Relaxed surfaces of TlLa4AlTiTa4O20 (P21)

Miller indices refer to the conventional cell with roughly a = 7.8 Å, b = 5.6 Å, c = 18.6 Å, beta = 96.0°. A slab's termination, or an adsorbate's site, needn't be the most stable one. Unless it was free, the lattice is the bulk crystal's, which may come from another functional.

A (10-1) slab (4 Al, 16 La, 80 O, 16 Ta, 4 Ti and 4 Tl atoms), relaxed in r2SCAN with the first 57 atoms held:
124
Lattice="5.5449 0 0 0 19.6178 0 0 0 30.7424" pbc="T T F"
Ti 0.026 17.962 12.092
La 2.885 5.428 12.201
O 0.115 12.23 12.301
O 1.548 19.047 12.409
O 4.148 19.23 12.437
O 4.278 7.682 12.831
Ta 2.806 1.047 12.916
O 1.594 7.327 12.887
La 0.061 14.755 13.079
O 2.749 14.891 13.12
O 3.911 2.571 13.222
Ta 2.847 8.869 13.302
O 1.229 2.078 13.377
O 4.001 10.385 13.613
Ta 0.075 3.594 13.688
O 1.139 9.891 13.768
O 5.521 17.19 13.87
La 2.833 17.325 13.911
O 4.366 5.136 14.103
Ta 0.033 11.416 14.074
O 1.505 4.781 14.159
O 1.375 12.85 14.553
O 4.32 13.034 14.581
O 2.888 0.233 14.688
La 0.113 7.034 14.788
Ti 2.798 14.119 14.897
O 2.96 8.218 15.158
O 1.251 15.37 15.341
O 4.054 15.56 15.402
O 5.309 3.089 15.593
Al 0.022 16.781 15.776
La 3.029 4.378 16.011
O 5.494 11.068 16.044
Tl 2.788 10.987 16.069
O 1.539 17.867 16.118
O 4.18 18.005 16.188
O 1.565 6.267 16.528
Ta 2.816 19.381 16.573
O 4.249 6.399 16.736
O 1.317 1.015 16.866
La 0.044 13.593 16.866
O 2.77 13.689 16.904
Ta 2.822 7.729 17.13
O 4 1.184 17.219
O 1.227 8.894 17.292
Ta 0.049 2.348 17.381
O 4.089 9.062 17.645
O 5.542 16.006 17.607
La 2.816 16.102 17.644
O 1.477 3.678 17.774
Ta 0.044 10.314 17.937
O 4.337 3.811 17.983
O 1.407 11.69 18.322
O 4.312 11.828 18.392
Tl 0.016 18.708 18.442
La 0.256 5.7 18.499
O 2.721 18.627 18.466
O 0.12 17.661 7.796
O 5.249 5.59 8.014
Tl 2.837 13.583 8.164
O 4.121 0.671 8.526
La 3.133 6.872 8.547
Al 0.016 19.212 8.525
O 1.478 0.606 8.631
O 5.466 13.677 8.622
O 1.714 8.752 8.871
O 1.462 3.403 9.027
Ta 2.797 1.96 9.122
O 4.221 8.734 9.322
La 0.036 15.957 9.279
O 4.141 3.39 9.376
O 2.911 16.079 9.474
Ta 0.074 4.715 9.568
Ta 2.8 10.106 9.738
O 1.435 11.445 9.653
O 4.184 11.444 9.823
O 1.528 6.045 10.131
La 2.809 18.241 10.233
O 5.424 18.493 10.2
Ta 0.07 12.766 10.285
O 4.342 6.083 10.402
O 1.474 14.07 10.779
O 2.743 1.46 10.911
La 0.276 8.02 10.864
Tl 0.005 1.575 10.982
O 4.344 14.184 10.969
Al 2.84 15.22 11.207
O 2.429 9.452 11.431
O 1.286 16.577 11.54
O 4.028 16.714 11.728
O 0.213 4.179 11.803
Al 2.754 12.946 18.683
O 2.618 7.041 18.956
O 1.289 14.141 19.003
O 4.008 14.244 19.252
O 0.219 1.886 19.365
Ti 0.028 15.643 19.619
O 0.132 9.843 19.838
La 2.935 3.165 19.87
O 1.542 16.678 19.906
O 4.155 16.801 19.908
O 1.572 4.984 20.353
La 5.505 12.546 20.425
O 4.299 5.333 20.541
O 2.591 12.386 20.553
Ta 2.826 18.232 20.618
O 4.14 0.004 20.94
Ta 0.106 1.277 21.101
Ta 2.842 6.565 21.062
O 1.36 19.414 21.068
O 1.159 7.681 21.276
O 0.149 14.701 21.289
Ta 0.044 9.18 21.548
La 2.706 14.981 21.483
O 4.425 2.654 21.709
O 4.046 7.986 21.652
O 1.444 2.507 21.771
O 4.409 10.787 22.029
O 2.854 17.218 22.141
La 0.319 4.511 22.215
Ti 2.757 11.561 22.188
O 1.374 10.291 22.402
O 2.468 5.724 22.652
O 2.777 13.088 23.032

A (113) slab (6 Al, 24 La, 120 O, 24 Ta, 6 Ti and 6 Tl atoms), relaxed in r2SCAN with the first 68 atoms held:
186
Lattice="9.6434 0 0 -1.6816 23.8085 0 0 0 26.2131" pbc="T T F"
O 1.49 6.769 11.258
La 1.505 23.438 11.267
La -0.077 19.906 11.383
O 4.763 20.057 11.419
O 3.219 16.501 11.475
O 1.474 12.638 11.554
O 8.694 7.787 11.929
O 4.018 13.832 11.938
O 2.572 4.222 11.976
Ta 3.229 6.015 12.005
O 7.27 21.002 12.045
O 5.522 0.517 12.057
O 0.804 0.696 12.071
Ta 1.628 2.491 12.101
O 7.495 4.612 12.097
O 3.844 7.936 12.113
O 2.432 21.136 12.135
La 6.274 7.825 12.164
Ti 6.417 19.16 12.238
Al 7.987 22.78 12.174
O -0.907 14.041 12.288
Ta 4.792 15.545 12.26
O 0.757 17.475 12.309
Ta 3.147 12.042 12.407
O 7.18 10.076 12.47
La -0.082 10.3 12.518
O 5.521 17.512 12.504
O 2.398 10.285 12.578
O 4.97 5.603 12.795
O 3.173 1.669 12.947
Tl 8.07 1.747 12.921
O -0.043 21.966 12.906
O 4.936 11.424 13.037
La 4.755 22.007 13.022
Tl 1.547 15.025 13.234
La 3.147 18.546 13.17
O 8.023 18.655 13.199
O 6.329 15.003 13.336
O 5.606 2.935 13.541
O 0.795 3.174 13.737
Ta 6.402 4.671 13.825
La -0.056 6.374 13.762
O 2.43 6.372 13.793
O 0.821 19.56 13.813
Ta 4.804 1.21 13.917
Ti 1.506 21.41 13.931
O 7.116 22.905 13.855
O 2.369 23.143 13.854
O 7.18 6.534 14.039
O 7.428 12.371 13.976
O 4.002 16.061 14.048
Al -0.059 17.795 13.989
O 5.658 19.74 13.968
O 0.621 8.641 14.145
Ta 7.956 14.253 14.09
O 5.507 8.921 14.24
Ta 6.349 10.724 14.193
O 2.615 12.609 14.173
La 3.066 8.704 14.3
O -0.933 16.133 14.259
O 6.474 0.339 14.595
O 3.193 20.543 14.712
O 7.945 3.961 14.822
La 7.96 20.63 14.83
La 6.378 17.098 14.946
O 0.03 13.693 15.038
O 1.574 17.249 14.982
O 7.929 9.83 15.117
O 6.139 9.251 7.135
Tl 4.108 18.269 7.372
O 5.534 6.292 7.735
Tl 0.865 4.974 7.793
O 6.792 19.338 7.817
O 4.675 14.883 7.931
La 3.205 22.688 8.136
O 8.016 22.797 8.071
O 3.799 3.359 8.236
O 2.65 0.186 8.267
Ta 6.408 8.004 8.323
O 7.166 16.542 8.325
O 2.344 10.765 8.512
O 8.992 3.247 8.654
La 0.102 10.745 8.664
O 4.03 20.553 8.735
O 5.355 23.481 8.674
Ta 4.793 4.887 8.792
O 1.298 7.64 8.782
O 2.591 17.013 8.774
Ti -0.213 22.001 8.825
Al 3.362 1.715 8.898
O 8.185 8.273 8.931
O 0.814 12.949 8.88
Ta 6.218 14.891 8.894
Ta 7.832 18.245 8.858
La 3.262 12.902 8.955
O -0.862 20.325 9.078
O 5.749 12.97 9.179
La 9.479 0.932 9.389
La 6.221 21.217 9.444
O 4.821 0.944 9.482
O -0.016 17.878 9.51
O 1.617 21.577 9.505
O 6.282 4.324 9.599
O 8.013 14.153 9.553
O 8.846 5.72 9.783
O 5.439 8.477 9.827
O 3.89 5.821 10.094
Ta 0.054 7.458 10.146
La 3.038 9.23 10.118
O 2.292 1.944 10.276
O 7.429 2.033 10.33
Ta 8.181 3.907 10.265
Ta 1.689 17.146 10.31
Ti 6.464 0.379 10.365
O 0.961 15.265 10.397
Al 3.197 20.592 10.433
O 0.62 9.427 10.485
Ta -0.037 13.681 10.462
O 7.104 18.705 10.492
O 3.909 22.384 10.492
O -0.67 22.587 10.487
O 8.68 11.728 10.58
O 5.761 15.446 10.593
O 3.979 11.45 10.654
O 2.25 19.033 10.711
O 6.455 23.329 11.102
O 0.085 3.252 11.166
La 6.495 12.309 11.172
La 3.036 4.334 15.125
O 0.749 11.082 15.437
O 5.449 4.955 15.52
O 4.28 18.199 15.546
Ta 0.058 3.025 15.636
O -0.852 18.415 15.639
Al 4.644 20.035 15.649
O 0.711 21.708 15.65
O 8.662 1.477 15.696
O 4.303 1.977 15.653
O 0.856 5.001 15.726
O 5.712 21.502 15.743
Ta 1.479 12.809 15.842
O 7.154 14.555 15.847
Ti 3.058 16.318 15.76
Ta 6.263 23.431 15.854
Ta -0.101 9.395 16.015
O 5.482 11.014 15.989
O 1.72 2.322 16.084
La 6.57 7.275 16.138
O 2.284 14.724 16.074
O 9.043 7.453 16.197
O 1.953 9.048 16.548
O 8.002 22.866 16.641
O 4.207 7.556 16.691
La 1.755 19.3 16.695
O 4.991 15.87 16.867
O 3.039 12.087 16.964
La 6.682 3.509 17.127
La -0.224 15.424 17.105
O 6.592 18.328 17.142
Ta 0.129 22.328 17.3
O 5.307 23.776 17.338
Ta 3.447 1.983 17.357
O 9.032 3.564 17.398
O 3.187 3.83 17.444
Al 6.23 14.68 17.357
O 2.646 17.222 17.428
Ti -1.291 18.731 17.395
O 3.96 19.926 17.378
O -0.992 20.515 17.365
Ta 4.649 11.576 17.519
O 0.604 13.198 17.532
O 7.32 5.693 17.645
La 0.033 5.807 17.728
O -0.542 9.837 17.728
O 2.56 0.246 17.767
Ta 3.089 8.431 17.845
O 5.572 13.114 18.013
O -0.053 17.741 18.132
La 4.658 17.809 18.152
O 1.305 21.256 18.241
O 5.022 2.046 18.273
O 7.544 15.317 18.295
O 4.176 9.966 18.522
Tl 3.929 22.267 18.69
O 2.068 7.248 18.751
Tl -0.802 11.899 18.969

A (014) slab (6 Al, 24 La, 120 O, 24 Ta, 6 Ti and 6 Tl atoms), relaxed in r2SCAN with the first 67 atoms held:
186
Lattice="7.8898 0 0 -1.9593 29.0106 0 0 0 26.2872" pbc="T T F"
O 1.835 11.191 11.288
O 6.064 11.332 11.319
O 1.971 20.447 11.394
O -0.134 22.296 11.419
O 5.839 14.712 11.595
O 2.059 14.761 11.609
O 0.092 18.355 11.615
O 3.871 18.35 11.564
O 4.096 22.302 11.563
O 5.926 20.146 11.694
Ta 0.002 20.27 11.667
Ta 3.898 20.335 11.704
Ta 0.035 24.137 11.888
Ta 3.91 24.205 11.984
O 5.943 24.372 12.035
O 1.971 24.229 12.124
O 1.983 1.111 12.273
O 5.908 1.064 12.263
Ti 0.068 28.083 12.256
Al 3.936 28.094 12.262
O 3.935 2.917 12.437
O 0.042 26.192 12.373
O 3.934 26.2 12.37
O 1.995 28.249 12.376
O 5.916 28.232 12.388
O 0.015 2.902 12.452
La 0.01 13.674 12.504
La 1.979 17.078 12.463
La 5.92 17.284 12.485
Al 1.995 3.002 12.609
Ti 5.863 3.007 12.621
O 1.971 4.895 12.702
O 5.918 4.942 12.708
O -0.012 6.836 12.742
La 3.951 13.661 12.711
O 5.767 8.871 12.84
O 3.959 6.725 12.868
Ta 2.02 6.858 12.915
O 2.12 8.831 12.929
Ta 5.895 6.942 12.999
O 3.96 11.044 13.145
Ta 2.032 10.72 13.202
O -0.069 15.961 13.213
Ta 5.929 10.745 13.273
O 4.03 16.042 13.263
O 0.005 10.698 13.391
O 1.901 12.696 13.597
O 3.81 20.286 13.612
O 0.163 20.38 13.587
O 6 12.732 13.685
Tl 5.894 22.156 13.812
O 0.013 24.085 13.908
O 3.959 24.083 13.955
La 1.993 25.974 14.109
La 5.922 26.011 14.126
O 0.023 28.108 14.232
O 3.948 28.106 14.183
La 0.009 0.813 14.348
La 3.937 0.824 14.387
O 1.997 2.577 14.458
O 5.889 2.572 14.466
Tl 0.036 4.711 14.626
O 1.835 6.952 14.863
O 6.064 7.093 14.893
O 1.971 16.207 14.968
O -0.134 18.056 14.993
O 3.871 14.111 15.138
O 1.983 24.65 7.735
O -0.042 26.597 7.729
O 4.001 26.604 7.841
O 0.061 22.732 7.907
O 3.9 22.719 7.898
O 5.888 19.232 7.959
O 5.925 24.524 7.967
O 2.015 19.253 8.102
Ta 0.058 24.646 8.143
Ta 3.907 24.631 8.173
O 1.996 28.536 8.151
O 5.919 28.574 8.293
Ta 0.037 28.443 8.399
O 1.989 1.365 8.46
Ta 3.934 28.454 8.48
O 5.899 1.413 8.59
La 5.916 21.463 8.648
La -0.005 18.189 8.732
Ti 1.988 3.392 8.822
La 3.97 18.184 8.842
O -0.017 3.293 8.866
O 3.96 3.273 8.873
Al 5.9 3.334 8.86
O 2.018 5.212 8.91
O 5.889 5.204 8.934
O 1.995 12.979 8.877
O 5.888 12.994 8.886
La 1.983 21.41 8.89
O 3.906 7.12 8.963
O 2.015 9.173 9.032
O 5.871 9.191 9.017
O 0.114 7.092 9.098
Ti 5.71 7.258 9.113
O -0.007 11.132 9.117
O 1.86 16.477 9.068
Al 1.989 7.31 9.189
O 6.025 16.557 9.222
O 3.953 11.148 9.32
Ta 2.036 11.017 9.434
Ta 5.971 11.087 9.47
O -0.074 20.325 9.624
Ta 1.983 14.688 9.693
Ta 5.915 14.712 9.73
O 3.946 14.807 9.687
O 4.037 20.37 9.661
O 0.005 14.572 9.952
O 3.793 24.611 9.994
O 0.184 24.69 9.973
Tl 5.902 26.405 10.248
O 0.104 28.305 10.23
O 3.874 28.298 10.319
La 3.966 1.338 10.571
La -0.029 1.403 10.587
O 1.983 3.134 10.635
O 5.908 3.13 10.636
La -0.034 5.229 10.554
La 3.947 5.121 10.715
O 2.066 6.869 10.939
O 5.826 6.916 10.903
Tl -0.003 8.925 10.944
O 5.909 16.131 15.028
O 2.107 10.487 15.159
O 5.788 10.451 15.166
O 0.039 14.084 15.157
O 3.98 18.084 15.342
Ta -0.001 16.015 15.36
Ta 3.97 16.051 15.415
Ta 0.011 19.85 15.542
O 5.9 20.168 15.525
Ta 3.909 19.918 15.585
O 1.958 20.085 15.727
O -0.027 25.907 15.722
O 0.027 22.064 15.83
O 3.929 22.088 15.77
O 3.984 25.818 15.78
Ti 0.041 23.921 15.867
Al 3.941 23.946 15.853
O 1.984 24.087 15.886
La 1.965 12.801 16.044
O 5.909 24.01 16.016
O 5.943 27.66 16.047
La 5.913 12.88 16.095
O 1.972 27.621 16.052
O 1.971 0.634 16.244
La 0.027 9.525 16.222
Al 0.023 27.835 16.229
O 5.924 0.673 16.3
O -0.03 2.581 16.292
Ti 3.959 27.879 16.269
O 3.974 2.527 16.482
Ta 2.005 2.581 16.692
Ta 2.013 6.559 16.671
Ta 5.963 6.614 16.717
La 3.945 9.586 16.652
Ta 5.927 2.707 16.807
O 2.013 4.685 16.769
O 3.962 6.777 16.818
O -0.023 11.667 16.808
O 5.876 4.719 16.874
O 0.01 6.663 16.957
O 3.965 11.807 16.987
O 4.19 15.851 17.206
O -0.17 15.996 17.168
O 1.938 8.445 17.3
La 2.093 21.97 17.335
O 5.961 8.437 17.382
O -0.157 20.156 17.422
La 5.879 21.815 17.354
O 4.015 20.301 17.5
La 1.97 25.834 17.75
La 5.992 25.859 17.732
O 3.79 23.769 17.783
O 0.106 23.978 17.807
O -0.001 27.121 17.959
O 3.983 27.174 17.994
Tl 5.938 17.233 18.282
O 1.755 2.381 18.45
O 6.145 2.385 18.533
Tl 0.084 0.977 19.374

A (013) slab (6 Al, 24 La, 120 O, 24 Ta, 6 Ti and 6 Tl atoms), relaxed in r2SCAN with the first 62 atoms held:
186
Lattice="7.8898 0 0 -1.9593 25.0279 0 0 0 27.472" pbc="T T F"
O 5.767 12.398 11.971
O 3.96 14.592 11.963
O 2.12 12.371 12.065
Ta 2.032 14.279 12.066
Ta 5.929 14.315 12.132
O -0.012 10.37 12.165
O 1.901 16.292 12.174
O 3.959 10.277 12.306
Ta 2.02 10.416 12.333
O 0.005 14.284 12.256
O 6 16.34 12.256
O 0.015 6.434 12.439
O 3.935 6.447 12.423
O 1.971 8.443 12.403
O 5.918 8.49 12.402
Ta 5.895 10.511 12.404
O 1.983 4.636 12.518
O 5.908 4.588 12.515
Al 1.995 6.556 12.581
Ti 5.863 6.563 12.592
Ti 2.027 2.616 12.792
Al 5.895 2.628 12.797
O -0.134 21.796 12.79
O -0.015 2.783 12.902
O 3.955 2.798 12.887
O 4.096 21.823 12.932
O 1.971 19.963 13.03
Ta 0.035 23.686 12.991
Ta 3.91 23.767 13.077
O 5.943 23.939 13.104
O 2.001 0.761 13.178
O 5.893 0.768 13.174
O 1.971 23.81 13.212
Ta 0.002 19.827 13.325
O 5.926 19.708 13.37
Ta 3.898 19.897 13.353
O 0.092 17.925 13.547
O 3.871 17.912 13.498
O 5.839 14.316 14.048
O 2.059 14.366 14.054
O 1.835 10.787 14.247
Tl 0.036 8.535 14.333
O 6.064 10.931 14.257
O 1.997 6.399 14.472
O 5.889 6.395 14.48
La 0.009 4.638 14.614
La 1.979 16.781 14.569
La 5.92 16.988 14.561
O 1.982 2.922 14.744
O 5.907 2.914 14.697
La 3.937 4.654 14.652
La -0.009 0.832 14.94
La 3.953 0.793 14.927
O 0.013 23.923 14.999
O 3.959 23.928 15.045
La 0.01 13.417 15.096
O 3.81 20.12 15.248
O 0.163 20.21 15.21
Tl 5.894 22 15.179
La 3.951 13.434 15.302
O -0.069 15.783 15.471
O 4.03 15.87 15.509
O 1.986 18.562 6.903
O 2.009 15.504 7.256
O 5.886 15.632 7.267
O 5.893 19.129 7.617
O 0 13.898 8.041
O 1.993 11.981 8.082
O 5.898 12.019 8.065
Ta 1.971 17.275 8.058
O 3.989 13.895 8.247
Ta 5.895 17.401 8.171
Ta 2.105 13.876 8.276
Ta 6.008 14.032 8.28
O 3.924 10.006 8.424
O 1.894 0.508 8.544
O 0.07 10.02 8.537
Ti 5.756 10.256 8.491
O -0.026 17.108 8.509
O 3.956 17.099 8.539
O 5.964 0.532 8.649
O 1.999 8.198 8.582
Al 1.991 10.24 8.555
O 3.948 2.482 8.704
O 5.9 8.135 8.661
O -0.013 2.558 8.848
O 1.99 4.335 8.766
O -0.011 6.265 8.85
Al 5.902 6.323 8.831
Ti 1.978 6.39 8.784
O 1.978 23.642 8.828
O 5.891 4.403 8.85
O 3.95 6.264 8.865
Ta 1.993 2.398 8.951
Ta 5.888 2.42 9.019
O 5.913 23.506 9.051
Ta 0.075 23.633 9.224
O 0.068 21.737 9.265
O 3.865 21.719 9.252
Ta 3.917 23.617 9.257
La 5.907 20.406 9.705
O 1.981 18.155 9.895
Tl 0.019 12.158 10.038
O 5.903 17.97 9.996
O 1.898 14.504 10.065
O 6.059 14.656 10.064
La -0.051 8.458 10.24
La 3.968 8.414 10.341
O 2.05 10.124 10.378
O 5.84 10.163 10.35
La 1.973 20.433 10.4
O 1.976 6.4 10.618
O 5.914 6.366 10.635
O 2.064 2.525 10.793
La 3.962 4.624 10.753
La -0.029 4.67 10.757
O 5.83 2.545 10.864
Tl -0.031 0.636 11.01
La 0.013 17.135 11.024
O 0.18 23.973 11.034
La 3.936 17.145 11.1
O 3.802 23.898 11.065
O -0.089 19.569 11.291
O 4.041 19.626 11.31
O 2.313 8.635 16.041
O 5.614 8.646 16.019
Ta 2.021 10.518 16.1
Ta 5.918 10.538 16.133
O 3.961 10.784 16.263
O 0.011 10.362 16.416
O 1.893 12.474 16.354
O 6.017 12.482 16.389
O -0.009 6.847 16.487
O 5.851 0.921 16.596
O 2.059 0.997 16.565
O 0.009 2.672 16.616
O 3.936 2.858 16.633
O 3.963 6.418 16.551
Ta 2.032 6.772 16.59
Al 1.967 2.891 16.741
O 1.781 4.769 16.704
O 6.109 4.825 16.68
Ta 5.905 6.828 16.683
Ti 5.914 2.956 16.814
Ti 0.051 24.022 16.93
Al 3.942 24.067 16.934
O 1.997 24.159 17.024
O 5.924 24.243 17.007
O 0.075 18.089 17.209
Ta 0.056 19.922 17.183
Ta 3.939 19.92 17.219
O 5.931 20.169 17.179
O 0.008 22.225 17.169
O 3.992 22.255 17.213
O 5.931 16.21 17.298
O 3.915 18.095 17.344
O 2 20.259 17.309
O 1.991 16.058 17.414
O 0 14.033 17.65
O 3.967 14.015 17.615
Ta -0.005 15.987 17.637
Ta 3.977 16.017 17.654
O 1.994 10.393 18.117
O 5.913 10.404 18.117
O 1.963 7.455 18.364
O 5.91 7.552 18.412
La 3.905 1.124 18.524
La -0.02 1.03 18.557
O 1.906 2.58 18.604
O 5.942 2.556 18.614
La 0.014 9.428 18.723
La 3.951 9.427 18.718
La 1.964 12.787 18.725
La 5.899 22.082 18.717
La 2.081 22.185 18.661
La 5.937 12.82 18.754
O 0.026 24.445 18.868
O 3.927 24.393 18.863
Tl 0.653 4.736 19.025
O -0.047 20.63 19.008
O 4.014 20.632 19.063
O -0.217 16.117 19.442
O 0.011 11.622 19.514
O 3.952 11.603 19.511
O 4.221 16.027 19.461
Tl 5.932 17.572 20.244
